Relaxed structures: GaAs0.5Sb0.5/Al0.4375Ga0.5625As0.5625Sb0.4375 on GaAs0.5Sb0.5(001)

Each layer is strained to the substrate's lattice, and an alloy is one quasirandom cell.

Bulk Al0.4375Ga0.5625As0.5625Sb0.4375, strained in its (001) plane (7 Al, 9 As, 9 Ga and 7 Sb atoms), relaxed in r2SCAN+rVV10:
32
Lattice="8.3156 0 0 0 8.3156 0 0 0 11.6925" pbc="T T T"
Ga 4.158 0.117 0.623
Ga 0.005 8.309 0.727
Ga 4.18 4.067 0.816
Al 8.305 4.145 0.943
Sb 2.119 0.028 2.241
Sb 6.202 0.025 2.236
As 2.123 4.122 2.259
As 6.201 4.119 2.255
Ga 2.192 6.147 3.679
Ga 6.128 6.126 3.655
Al 2.09 2.178 3.789
Ga 6.226 2.178 3.753
As 4.18 2.116 5.142
As 8.295 2.135 5.136
As 4.178 6.189 5.139
Sb 8.301 6.2 5.133
Al 8.204 0.123 6.547
Ga 4.238 8.312 6.462
Ga 4.175 4.15 6.563
Al 8.303 4.052 6.666
Sb 2.104 0.032 7.987
As 6.194 0.034 7.986
As 2.112 4.107 7.964
As 6.205 4.131 7.99
Ga 6.228 6.225 9.329
Al 6.122 2.101 9.417
Al 2.08 6.105 9.373
Al 2.2 2.195 9.505
As 4.182 2.147 10.942
Sb 8.299 2.13 10.94
Sb 4.171 6.199 10.941
Sb 8.297 6.173 10.941

A superlattice of the two layers (9 Al, 28 As, 39 Ga and 20 Sb atoms), relaxed in r2SCAN:
96
Lattice="8.3156 0 0 0 8.3156 0 0 0 35.1577" pbc="T T T"
Ga 4.164 0.007 0.767
Ga 8.314 0.105 0.789
Ga 8.231 4.057 0.795
Ga 4.246 4.156 0.768
As 2.075 0.038 2.181
As 6.242 0.027 2.171
As 6.24 4.131 2.223
Sb 2.079 4.14 2.262
Ga 6.305 6.251 3.541
Ga 6.226 2.063 3.626
Ga 1.987 6.369 3.646
Ga 2.095 1.966 3.731
As 8.286 2.041 5.044
As 8.272 6.282 5.041
As 4.193 2.027 5.08
Sb 4.179 6.272 5.098
Ga 8.308 4.158 6.377
Ga 8.221 0.008 6.489
Ga 4.159 4.035 6.499
Ga 4.269 0.108 6.615
Sb 2.051 0.034 8.039
As 6.283 0.045 8.019
Sb 2.039 4.117 8.029
Sb 6.271 4.13 8.027
Ga 6.242 6.36 9.443
Ga 6.343 1.97 9.559
Ga 2.083 6.235 9.564
Ga 1.96 2.072 9.677
Sb 4.19 2.038 11.095
As 8.269 2.026 11.098
Sb 4.203 6.281 11.093
Sb 8.278 6.27 11.078
Ga 8.199 4.049 12.49
Ga 8.308 0.09 12.642
Ga 4.295 4.156 12.611
Ga 4.16 0.006 12.753
Sb 2.047 4.136 13.978
As 6.291 4.126 14.043
As 2.039 0.035 14.088
As 6.273 0.026 14.093
Ga 6.349 6.217 15.412
Ga 2.061 2.033 15.549
Ga 6.261 2.094 15.501
Ga 1.956 6.299 15.461
As 4.167 2.109 16.881
As 8.309 2.092 16.939
Sb 4.163 6.219 16.886
As 8.301 6.21 16.932
Ga 4.177 0.116 18.281
Ga 8.297 8.308 18.261
Al 0.008 4.145 18.384
Ga 4.146 4.055 18.412
Sb 2.084 0.026 19.82
Sb 6.231 0.021 19.849
As 2.078 4.117 19.822
As 6.233 4.118 19.778
Ga 6.153 6.104 21.234
Ga 6.245 2.196 21.33
Ga 2.168 6.139 21.256
Al 2.064 2.179 21.368
As 4.176 2.123 22.71
As 8.293 2.143 22.748
As 4.177 6.182 22.705
Sb 8.301 6.195 22.747
Ga 4.235 8.314 24.047
Al 8.201 0.125 24.156
Ga 4.173 4.149 24.153
Al 8.304 4.053 24.284
Sb 2.107 0.03 25.6
As 6.188 0.035 25.593
As 2.117 4.105 25.578
As 6.199 4.129 25.601
Ga 6.224 6.224 26.949
Al 6.122 2.101 27.038
Al 2.082 6.098 26.995
Al 2.202 2.198 27.127
Sb 8.3 2.137 28.575
As 4.184 2.157 28.573
Sb 4.17 6.196 28.572
Sb 8.297 6.166 28.573
Ga 4.15 0.121 29.94
Ga 0.018 8.309 30.051
Ga 4.195 4.072 30.162
Al 8.296 4.146 30.293
Sb 6.2 0.027 31.542
Sb 2.126 0.027 31.587
As 2.127 4.12 31.603
As 6.201 4.12 31.648
Ga 2.208 6.138 33.033
Ga 6.12 6.173 33.018
Ga 6.22 2.13 33.119
Al 2.101 2.181 33.144
As 4.174 2.1 34.534
As 8.305 2.101 34.485
As 4.177 6.215 34.528
Sb 8.31 6.221 34.475
